Relaxed structures from a DFT study of As on C's site at the intrinsic stacking fault on (111) in C (Fd-3m)

They can include metastable forms, forms that only their symmetry keeps from distorting, and reference structures, such as a clean host or a free molecule. Many lattices were held, and may come from another functional. Learned potentials proposed many of the starting structures, and made any amorphous part.

A periodic cell with the fault and a point defect at one site (1 As and 263 C atoms, charge +1), relaxed in r2SCAN:
264
Lattice="7.5537 -4.3611 0 0 8.7223 0 0 0 22.6721" pbc="T T T"
C 6.294 -2.18 1.502
C 0.001 0 1.5
C 2.518 0 1.503
C 5.035 0 1.5
C 1.259 2.18 1.503
C 3.777 2.181 1.503
C 6.296 2.181 1.502
C -0.001 4.361 1.502
C 2.518 4.36 1.5
C 5.037 4.361 1.502
C 1.259 6.541 1.502
C 3.777 6.541 1.502
C 5.036 -2.908 2.015
C 1.259 -0.727 2.014
C 3.777 -0.727 2.014
C 6.292 -0.725 2.012
C 0 1.454 2.014
C 2.518 1.454 2.016
C 5.036 1.454 2.014
C 1.259 3.634 2.014
C 3.777 3.634 2.014
C 6.298 3.636 2.012
C 0 5.815 2.015
C 2.518 5.811 2.012
C 6.29 -0.724 3.548
C 6.3 3.637 3.548
C 2.518 5.809 3.548
C 5.036 -2.907 3.555
C 7.552 -2.906 3.552
C 3.777 -0.73 3.552
C 2.518 1.454 3.558
C 5.038 1.455 3.552
C 1.257 3.635 3.552
C 3.78 3.636 3.552
C 0 5.815 3.555
C 1.259 7.993 3.552
C 6.296 -3.633 4.066
C 5.034 -1.454 4.067
C 7.543 -1.447 4.055
C 1.258 0.726 4.067
C 3.779 0.726 4.066
C 6.294 0.728 4.067
C 2.518 2.909 4.067
C 5.047 2.914 4.055
C 1.258 5.086 4.067
C 3.778 5.086 4.067
C 0.002 7.269 4.066
C 2.518 7.256 4.055
C 6.295 -3.631 5.609
C 5.033 -1.455 5.609
C 7.533 -1.442 5.583
C 1.251 0.722 5.607
C 3.786 0.722 5.607
C 6.295 0.731 5.609
C 2.518 2.918 5.607
C 5.057 2.92 5.583
C 1.256 5.086 5.609
C 3.78 5.086 5.609
C 2.518 7.244 5.583
C 0.003 7.267 5.609
C 6.286 -2.178 6.123
C 2.518 -0.043 6.088
C 5.04 -0.002 6.126
C 7.547 0.007 6.123
C 1.222 2.202 6.088
C 3.814 2.202 6.088
C 6.304 2.183 6.123
C 2.518 4.365 6.126
C 5.043 4.368 6.123
C 7.551 4.359 6.126
C 1.257 6.532 6.123
C 3.78 6.533 6.123
C 2.518 -0.209 7.602
C 1.078 2.285 7.602
C 3.959 2.285 7.602
C 6.263 -2.175 7.677
C 5.04 -0.002 7.671
C 7.533 0.026 7.677
C 6.328 2.186 7.677
C 2.518 4.365 7.671
C 5.058 4.387 7.677
C 7.551 4.359 7.671
C 1.248 6.511 7.677
C 3.789 6.511 7.677
C 5.036 -2.907 8.195
C 7.498 -2.897 8.19
C 3.796 -0.781 8.19
C 6.287 -0.722 8.197
As 2.518 1.454 8.195
C 5.092 1.464 8.19
C 6.303 3.639 8.197
C 1.222 3.678 8.19
C 3.815 3.678 8.19
C 0 5.815 8.195
C 2.518 5.806 8.197
C 1.24 7.941 8.19
C 5.036 -2.907 9.744
C 6.29 -0.724 9.745
C 6.301 3.637 9.745
C 0.001 5.815 9.744
C 2.518 5.809 9.745
C 7.546 -2.901 9.751
C 3.776 -0.738 9.751
C 5.045 1.46 9.751
C 1.249 3.638 9.751
C 3.788 3.638 9.751
C 1.261 7.985 9.751
C 2.518 1.454 9.961
C 6.293 -3.633 10.268
C 5.036 -1.456 10.268
C 7.548 -1.45 10.27
C 1.239 0.715 10.318
C 3.798 0.715 10.319
C 6.298 0.728 10.268
C 2.518 2.932 10.319
C 5.043 2.911 10.27
C 1.257 5.089 10.268
C 3.78 5.089 10.268
C 0.001 7.266 10.268
C 2.518 7.261 10.27
C 2.518 -1.454 11.837
C 5.038 -1.456 11.835
C 6.298 0.726 11.835
C 0 2.907 11.837
C 5.037 2.907 11.837
C 7.553 2.905 11.835
C 1.258 5.09 11.835
C 3.778 5.09 11.835
C 6.293 5.088 11.835
C 1.243 0.717 11.865
C 3.794 0.717 11.865
C 2.518 2.926 11.865
C 5.036 -2.908 12.355
C 7.547 -2.908 12.367
C 3.781 -0.733 12.367
C 6.296 -0.727 12.356
C 2.518 1.453 12.375
C 5.043 1.454 12.367
C 1.256 3.64 12.367
C 3.781 3.64 12.367
C 6.295 3.634 12.356
C 0 5.815 12.355
C 2.518 5.815 12.356
C 1.256 7.989 12.367
C 5.036 -2.908 13.919
C 7.551 -2.906 13.925
C 3.778 -0.731 13.925
C 6.294 -0.727 13.92
C 2.518 1.453 13.928
C 5.039 1.455 13.925
C 1.257 3.636 13.925
C 3.78 3.636 13.925
C 6.296 3.634 13.92
C 0 5.814 13.919
C 2.518 5.813 13.92
C 1.259 7.991 13.925
C 6.294 -3.635 14.438
C 5.037 -1.455 14.438
C 7.552 -1.453 14.439
C 1.258 0.726 14.44
C 3.779 0.726 14.44
C 6.296 0.726 14.438
C 2.518 2.909 14.44
C 5.038 2.908 14.439
C 1.259 5.089 14.438
C 3.778 5.089 14.438
C 0 7.267 14.438
C 2.518 7.266 14.439
C 5.037 -1.455 15.975
C 1.258 0.726 15.976
C 3.778 0.726 15.976
C 6.296 0.726 15.975
C -0.001 2.907 15.976
C 2.518 2.908 15.976
C 5.037 2.907 15.976
C 1.259 5.088 15.975
C 3.777 5.088 15.975
C 6.294 5.087 15.975
C 0 7.267 15.975
C 2.518 7.267 15.976
C 3.777 -2.181 16.488
C 6.295 -2.181 16.487
C 2.518 -0.001 16.487
C 5.037 -0.001 16.487
C 1.259 2.18 16.487
C 3.777 2.18 16.487
C 6.295 2.18 16.487
C 0 4.361 16.487
C 2.518 4.361 16.487
C 5.036 4.361 16.488
C 1.259 6.541 16.488
C 0 8.721 16.487
C 3.777 -2.181 18.025
C 6.295 -2.181 18.025
C 0 -0.001 18.025
C 2.518 -0.001 18.025
C 5.036 -0.001 18.025
C 1.259 2.18 18.025
C 3.777 2.18 18.025
C 6.295 2.18 18.025
C 0 4.361 18.025
C 2.518 4.361 18.025
C 5.036 4.361 18.025
C 1.259 6.541 18.025
C 5.036 -2.908 18.537
C 1.259 -0.727 18.537
C 3.777 -0.727 18.537
C 6.295 -0.728 18.537
C 0 1.453 18.537
C 2.518 1.453 18.537
C 5.036 1.453 18.537
C 1.259 3.634 18.537
C 3.777 3.634 18.537
C 6.295 3.634 18.537
C 0 5.814 18.537
C 2.518 5.814 18.537
C 5.036 -2.908 20.075
C 1.259 -0.727 20.075
C 3.777 -0.727 20.075
C 6.295 -0.727 20.075
C 0 1.453 20.075
C 2.518 1.453 20.074
C 5.036 1.453 20.075
C 1.259 3.634 20.075
C 3.777 3.634 20.075
C 6.295 3.634 20.075
C 0 5.814 20.075
C 2.518 5.814 20.075
C 6.295 -3.635 20.586
C 2.518 -1.454 20.586
C 5.036 -1.454 20.586
C 1.259 0.726 20.586
C 3.777 0.726 20.586
C 6.295 0.726 20.586
C 0 2.907 20.586
C 2.518 2.907 20.586
C 5.036 2.907 20.586
C 1.259 5.087 20.586
C 3.777 5.087 20.586
C 0 7.268 20.586
C 6.295 -3.635 22.124
C 2.518 -1.454 22.125
C 5.036 -1.454 22.124
C 1.259 0.727 22.124
C 3.777 0.727 22.124
C 6.295 0.727 22.124
C 0 2.907 22.125
C 2.518 2.907 22.124
C 5.036 2.907 22.125
C 1.259 5.088 22.124
C 3.777 5.088 22.124
C 0 7.268 22.124
C 3.777 -2.181 22.636
C 6.295 -2.181 22.636
C 0.001 0 22.635
C 2.518 0 22.636
C 5.035 0 22.635
C 1.259 2.18 22.636
C 3.777 2.18 22.636
C 6.295 2.18 22.636
C 0 4.361 22.636
C 2.518 4.36 22.635
C 5.036 4.361 22.636
C 1.259 6.541 22.636

A periodic cell with the fault and a point defect at one site (1 As and 263 C atoms, charge +1), relaxed in r2SCAN:
264
Lattice="7.5537 -4.3611 0 0 8.7223 0 0 0 22.6721" pbc="T T T"
C 2.519 -0.208 1.435
C 1.079 2.285 1.435
C 3.958 2.285 1.435
C 6.263 -2.175 1.508
C 5.04 -0.002 1.502
C 7.533 0.026 1.508
C 6.328 2.186 1.508
C 2.519 4.365 1.502
C 5.058 4.387 1.508
C 7.551 4.359 1.502
C 1.248 6.511 1.508
C 3.789 6.511 1.508
C 5.036 -2.907 2.026
C 7.498 -2.897 2.021
C 3.797 -0.781 2.021
C 6.288 -0.722 2.028
As 2.518 1.454 2.031
C 5.093 1.464 2.021
C 6.303 3.639 2.028
C 1.223 3.678 2.021
C 3.815 3.678 2.021
C 0.001 5.815 2.026
C 2.518 5.806 2.028
C 1.24 7.942 2.021
C 5.036 -2.907 3.578
C 7.545 -2.901 3.584
C 3.776 -0.737 3.584
C 6.29 -0.724 3.577
C 5.045 1.46 3.584
C 1.25 3.639 3.584
C 3.787 3.639 3.584
C 6.3 3.637 3.577
C 0 5.815 3.578
C 2.518 5.809 3.577
C 1.26 7.985 3.584
C 2.518 1.454 3.801
C 6.293 -3.634 4.097
C 5.037 -1.456 4.097
C 7.548 -1.45 4.098
C 1.236 0.714 4.149
C 3.8 0.714 4.149
C 6.297 0.727 4.097
C 2.518 2.934 4.149
C 5.043 2.911 4.097
C 1.258 5.09 4.097
C 3.779 5.09 4.097
C 0 7.266 4.097
C 2.518 7.261 4.097
C 5.037 -1.455 5.643
C 7.551 -1.452 5.643
C 6.297 0.726 5.643
C 5.039 2.909 5.643
C 7.552 2.906 5.643
C 1.258 5.09 5.643
C 3.778 5.09 5.643
C 6.293 5.087 5.643
C 2.518 7.265 5.643
C 1.241 0.716 5.672
C 3.795 0.716 5.672
C 2.518 2.929 5.672
C 3.778 -2.181 6.155
C 6.294 -2.182 6.156
C 2.518 -0.006 6.166
C 5.045 -0.005 6.17
C 1.254 2.183 6.166
C 3.782 2.184 6.166
C 6.296 2.18 6.156
C 0 4.362 6.155
C 2.518 4.372 6.17
C 5.036 4.362 6.156
C 7.545 4.356 6.17
C 1.258 6.541 6.156
C 3.777 -2.181 7.697
C 6.295 -2.181 7.697
C 2.518 -0.003 7.702
C 5.041 -0.003 7.704
C 1.257 2.181 7.702
C 3.779 2.182 7.702
C 6.295 2.18 7.697
C 0 4.361 7.697
C 2.518 4.367 7.704
C 5.035 4.361 7.697
C 7.548 4.358 7.704
C 1.258 6.541 7.697
C 5.036 -2.908 8.21
C 7.552 -2.909 8.213
C 3.778 -0.729 8.213
C 6.297 -0.729 8.214
C 2.518 1.453 8.211
C 5.037 1.453 8.213
C 1.258 3.636 8.213
C 3.777 3.636 8.213
C 6.292 3.632 8.213
C 0 5.814 8.21
C 2.518 5.817 8.213
C 1.257 7.994 8.213
C 5.036 -2.908 9.748
C 7.553 -2.908 9.749
C 3.777 -0.728 9.749
C 6.296 -0.728 9.75
C 2.518 1.453 9.748
C 5.036 1.453 9.749
C 1.259 3.634 9.749
C 3.777 3.634 9.749
C 6.293 3.633 9.75
C 0 5.814 9.748
C 2.518 5.816 9.75
C 1.258 7.994 9.749
C 2.518 -1.454 10.266
C 5.036 -1.455 10.265
C 1.259 0.726 10.265
C 3.777 0.726 10.265
C 6.295 0.726 10.265
C 0 2.907 10.266
C 2.518 2.907 10.265
C 5.035 2.907 10.266
C 7.553 2.906 10.265
C 1.259 5.088 10.265
C 3.777 5.088 10.265
C 6.294 5.087 10.265
C 2.518 -1.454 11.825
C 5.036 -1.455 11.825
C 1.259 0.726 11.825
C 3.777 0.726 11.825
C 6.295 0.726 11.825
C 0 2.906 11.825
C 2.518 2.907 11.825
C 5.035 2.907 11.825
C 1.259 5.087 11.825
C 3.777 5.088 11.825
C 6.294 5.087 11.825
C 0 7.268 11.825
C 5.036 -2.908 12.345
C 1.259 -0.728 12.345
C 3.777 -0.728 12.345
C 6.295 -0.728 12.345
C 0 1.453 12.345
C 2.518 1.453 12.345
C 5.036 1.453 12.345
C 1.259 3.633 12.345
C 3.777 3.634 12.345
C 6.295 3.633 12.345
C 0 5.814 12.345
C 2.518 5.814 12.345
C 5.036 -2.908 13.905
C 1.259 -0.728 13.904
C 3.777 -0.728 13.905
C 6.295 -0.728 13.905
C 0 1.453 13.905
C 2.518 1.453 13.904
C 5.036 1.453 13.905
C 1.259 3.633 13.905
C 3.777 3.634 13.905
C 6.295 3.633 13.905
C 0 5.814 13.905
C 2.518 5.814 13.905
C 6.295 -3.635 14.421
C 2.518 -1.455 14.421
C 5.036 -1.454 14.421
C 1.259 0.726 14.421
C 3.777 0.726 14.421
C 6.295 0.726 14.421
C 0 2.907 14.421
C 2.518 2.906 14.421
C 5.036 2.907 14.421
C 1.259 5.087 14.421
C 3.777 5.087 14.421
C 0 7.268 14.421
C 6.295 -3.635 15.957
C 2.518 -1.455 15.957
C 5.036 -1.454 15.957
C 1.259 0.726 15.957
C 3.777 0.726 15.957
C 6.295 0.726 15.957
C 0 2.907 15.958
C 2.518 2.906 15.957
C 5.036 2.907 15.957
C 1.259 5.087 15.957
C 3.777 5.087 15.957
C 0 7.268 15.957
C 3.777 -2.181 16.469
C 6.295 -2.181 16.469
C 0.001 0 16.468
C 2.518 -0.001 16.469
C 5.035 0 16.468
C 1.26 2.18 16.469
C 3.777 2.18 16.469
C 6.295 2.18 16.469
C 0 4.36 16.469
C 2.518 4.36 16.468
C 5.036 4.361 16.469
C 1.259 6.541 16.469
C 6.294 -2.181 18.007
C 0.001 0 18.005
C 2.518 -0.001 18.008
C 5.035 0 18.005
C 1.259 2.18 18.008
C 3.777 2.18 18.007
C 6.296 2.18 18.007
C 0 4.361 18.007
C 2.518 4.359 18.005
C 5.037 4.361 18.007
C 1.259 6.54 18.007
C 3.777 6.54 18.007
C 5.036 -2.908 18.519
C 1.259 -0.728 18.518
C 3.777 -0.728 18.518
C 6.292 -0.726 18.516
C 0 1.453 18.518
C 2.519 1.453 18.521
C 5.036 1.453 18.518
C 1.259 3.634 18.518
C 3.778 3.634 18.518
C 6.298 3.635 18.516
C 0.001 5.814 18.519
C 2.518 5.811 18.516
C 5.036 -2.908 20.058
C 7.552 -2.906 20.056
C 3.777 -0.73 20.056
C 6.29 -0.724 20.052
C 2.519 1.453 20.061
C 5.039 1.455 20.056
C 1.257 3.635 20.056
C 3.78 3.635 20.056
C 6.3 3.637 20.052
C 0.001 5.814 20.058
C 2.519 5.809 20.052
C 1.26 7.992 20.056
C 6.296 -3.633 20.57
C 5.034 -1.454 20.57
C 7.544 -1.448 20.559
C 1.258 0.726 20.57
C 3.779 0.726 20.57
C 6.294 0.728 20.57
C 2.519 2.909 20.57
C 5.047 2.913 20.559
C 1.259 5.086 20.57
C 3.778 5.086 20.57
C 0.002 7.268 20.57
C 2.518 7.256 20.559
C 6.295 -3.631 22.112
C 5.033 -1.456 22.112
C 7.534 -1.442 22.087
C 1.251 0.722 22.111
C 3.786 0.722 22.111
C 6.296 0.73 22.112
C 2.519 2.917 22.111
C 5.057 2.919 22.087
C 1.257 5.086 22.112
C 3.781 5.086 22.112
C 2.519 7.245 22.087
C 0.004 7.266 22.112
C 6.286 -2.178 22.626
C 2.518 -0.042 22.592
C 5.04 -0.002 22.63
C 7.548 0.006 22.626
C 1.223 2.202 22.592
C 3.814 2.201 22.592
C 6.305 2.183 22.627
C 2.519 4.365 22.629
C 5.043 4.367 22.627
C 7.551 4.359 22.629
C 1.257 6.532 22.626
C 3.78 6.532 22.627

A periodic cell with the fault and a point defect at one site (1 As and 263 C atoms, charge +1), relaxed in r2SCAN:
264
Lattice="7.5537 -4.3611 0 0 8.7223 0 0 0 22.6721" pbc="T T T"
C 3.772 -2.177 1.52
C 6.285 -2.176 1.527
C 2.527 0.007 1.527
C 5.036 0 1.521
C 1.269 2.185 1.527
C 3.782 2.184 1.52
C 6.296 2.17 1.527
C 0 4.355 1.52
C 2.518 4.361 1.521
C 5.027 4.368 1.527
C 1.258 6.531 1.527
C 0.001 0 1.745
C 5.03 -2.903 2.041
C 3.78 -0.726 2.04
C 6.294 -0.725 2.04
C 2.525 1.458 2.041
C 5.036 1.452 2.04
C 1.261 3.636 2.04
C 3.775 3.635 2.04
C 0.001 5.808 2.041
C 2.519 5.813 2.04
C 1.282 -0.74 2.092
C 0.001 1.48 2.092
C 6.273 3.621 2.092
C 5.033 -2.906 3.586
C 1.278 -0.737 3.616
C 3.779 -0.727 3.586
C 6.295 -0.725 3.586
C 0 1.475 3.616
C 2.521 1.456 3.586
C 5.035 1.452 3.587
C 1.26 3.636 3.586
C 3.775 3.634 3.586
C 6.277 3.624 3.616
C 0 5.812 3.586
C 2.52 5.814 3.586
C 6.29 -3.631 4.109
C 2.528 -1.459 4.114
C 5.037 -1.452 4.099
C 1.265 0.73 4.11
C 3.778 0.726 4.099
C 6.294 0.727 4.099
C 0 2.918 4.114
C 2.518 2.909 4.099
C 5.027 2.902 4.114
C 1.26 5.088 4.099
C 3.776 5.087 4.099
C 0 7.262 4.11
C 6.293 -3.633 5.646
C 2.524 -1.457 5.648
C 5.036 -1.453 5.641
C 1.262 0.728 5.646
C 3.777 0.727 5.641
C 6.295 0.727 5.641
C 0 2.914 5.648
C 2.518 2.908 5.641
C 5.031 2.904 5.648
C 1.26 5.088 5.641
C 3.777 5.088 5.641
C 0 7.266 5.646
C 3.779 -2.182 6.157
C 6.295 -2.179 6.156
C 0 0 6.155
C 2.52 0 6.156
C 5.036 0 6.154
C 1.26 2.183 6.156
C 3.775 2.18 6.157
C 6.294 2.179 6.156
C 0 4.364 6.157
C 2.518 4.361 6.154
C 5.034 4.361 6.157
C 1.261 6.54 6.156
C 3.779 -2.181 7.695
C 6.295 -2.18 7.695
C 0 0 7.694
C 2.519 0 7.695
C 5.036 0 7.694
C 1.26 2.181 7.695
C 3.776 2.18 7.695
C 6.295 2.18 7.695
C 0 4.363 7.695
C 2.518 4.361 7.694
C 5.036 4.361 7.695
C 1.26 6.541 7.695
C 5.036 -2.908 8.207
C 1.26 -0.727 8.206
C 3.778 -0.727 8.207
C 6.295 -0.726 8.207
C 0 1.454 8.206
C 2.518 1.454 8.207
C 5.036 1.453 8.207
C 1.259 3.635 8.207
C 3.777 3.634 8.207
C 6.295 3.634 8.206
C 0.001 5.815 8.207
C 2.519 5.814 8.207
C 5.037 -2.908 9.744
C 1.26 -0.727 9.743
C 3.778 -0.727 9.743
C 6.295 -0.727 9.743
C 0 1.454 9.743
C 2.518 1.454 9.744
C 5.036 1.454 9.743
C 1.259 3.634 9.743
C 3.777 3.634 9.743
C 6.295 3.634 9.743
C 0.001 5.815 9.744
C 2.519 5.815 9.743
C 6.295 -3.634 10.259
C 2.518 -1.454 10.259
C 5.036 -1.454 10.26
C 1.259 0.727 10.259
C 3.777 0.727 10.26
C 6.295 0.727 10.26
C 0 2.907 10.26
C 2.518 2.907 10.26
C 5.036 2.907 10.259
C 1.26 5.088 10.26
C 3.777 5.088 10.26
C 0.001 7.268 10.26
C 6.295 -3.634 11.819
C 2.518 -1.454 11.819
C 5.036 -1.454 11.819
C 1.259 0.727 11.819
C 3.777 0.727 11.819
C 6.295 0.727 11.819
C 0 2.907 11.819
C 2.518 2.907 11.819
C 5.036 2.907 11.819
C 1.26 5.088 11.819
C 3.778 5.088 11.819
C 0.001 7.269 11.819
C 5.037 -2.908 12.339
C 1.259 -0.727 12.339
C 3.778 -0.727 12.339
C 6.295 -0.727 12.339
C 0 1.453 12.339
C 2.518 1.454 12.339
C 5.036 1.454 12.339
C 1.259 3.634 12.339
C 3.777 3.634 12.339
C 6.295 3.634 12.339
C 0.001 5.815 12.339
C 2.519 5.815 12.339
C 5.036 -2.908 13.899
C 1.259 -0.727 13.898
C 3.777 -0.727 13.898
C 6.295 -0.727 13.898
C 0.001 1.453 13.898
C 2.518 1.453 13.899
C 5.037 1.453 13.898
C 1.26 3.634 13.898
C 3.778 3.634 13.898
C 6.296 3.634 13.898
C 0.001 5.815 13.899
C 2.518 5.815 13.898
C 6.296 -3.635 14.415
C 2.518 -1.453 14.414
C 5.036 -1.454 14.415
C 1.259 0.727 14.415
C 3.778 0.727 14.415
C 6.295 0.727 14.415
C 0.001 2.907 14.414
C 2.519 2.907 14.415
C 5.037 2.908 14.414
C 1.26 5.088 14.415
C 3.777 5.088 14.415
C 0.001 7.269 14.415
C 2.518 -1.453 15.949
C 0.001 2.907 15.949
C 5.037 2.908 15.949
C 6.295 -3.634 15.952
C 5.036 -1.453 15.951
C 1.259 0.727 15.952
C 3.778 0.727 15.951
C 6.295 0.726 15.951
C 2.519 2.908 15.951
C 1.26 5.087 15.951
C 3.777 5.088 15.951
C 0.001 7.269 15.952
C 3.775 -2.179 16.461
C 6.295 -2.18 16.463
C 0.001 0 16.466
C 2.519 0 16.463
C 5.036 0 16.464
C 1.26 2.181 16.463
C 3.78 2.182 16.461
C 6.295 2.18 16.463
C 0.001 4.358 16.461
C 2.518 4.361 16.464
C 5.036 4.361 16.463
C 1.26 6.542 16.463
C 3.772 -2.178 17.996
C 6.293 -2.179 18.001
C 0.001 0 18.006
C 2.521 0.002 18.001
C 5.036 0 18.003
C 1.262 2.182 18.001
C 3.783 2.184 17.996
C 6.296 2.178 18.001
C 0.001 4.355 17.996
C 2.518 4.361 18.003
C 5.034 4.363 18.001
C 1.259 6.539 18
C 5.026 -2.901 18.503
C 1.261 -0.728 18.515
C 3.777 -0.725 18.514
C 6.294 -0.728 18.515
C 0.001 1.456 18.515
C 2.529 1.46 18.503
C 5.038 1.454 18.515
C 1.26 3.633 18.515
C 3.778 3.636 18.514
C 6.294 3.633 18.515
C 0.001 5.803 18.503
C 2.517 5.815 18.514
C 5.016 -2.895 20.031
C 2.539 1.466 20.031
C 0.001 5.791 20.031
C 1.268 -0.732 20.056
C 3.778 -0.723 20.056
C 6.292 -0.728 20.056
C 0.001 1.464 20.056
C 5.039 1.452 20.057
C 1.263 3.633 20.056
C 3.777 3.638 20.056
C 6.287 3.629 20.056
C 2.516 5.813 20.056
C 6.259 -3.613 20.536
C 1.296 0.748 20.536
C 0.001 7.226 20.536
C 2.522 -1.455 20.573
C 5.03 -1.447 20.57
C 3.787 0.73 20.57
C 6.293 0.718 20.57
C 0.001 2.912 20.574
C 2.525 2.914 20.57
C 5.033 2.906 20.573
C 1.262 5.079 20.57
C 3.768 5.091 20.57
C 6.115 -3.53 22.051
C 2.522 -1.455 22.118
C 5.015 -1.428 22.124
C 3.81 0.733 22.124
C 6.284 0.696 22.124
C 1.44 0.831 22.051
C 0.001 2.912 22.118
C 2.54 2.933 22.124
C 5.033 2.906 22.118
C 1.271 5.057 22.124
C 3.745 5.094 22.124
C 0.001 7.06 22.051
C 3.77 -2.176 22.644
C 6.258 -2.137 22.637
As 0.001 0 22.647
C 2.575 0.011 22.637
C 5.036 0 22.642
C 6.276 2.127 22.637
C 1.297 2.224 22.637
C 3.785 2.185 22.644
C 0.001 4.352 22.644
C 2.519 4.361 22.642
C 4.98 4.372 22.637
C 1.279 6.488 22.637
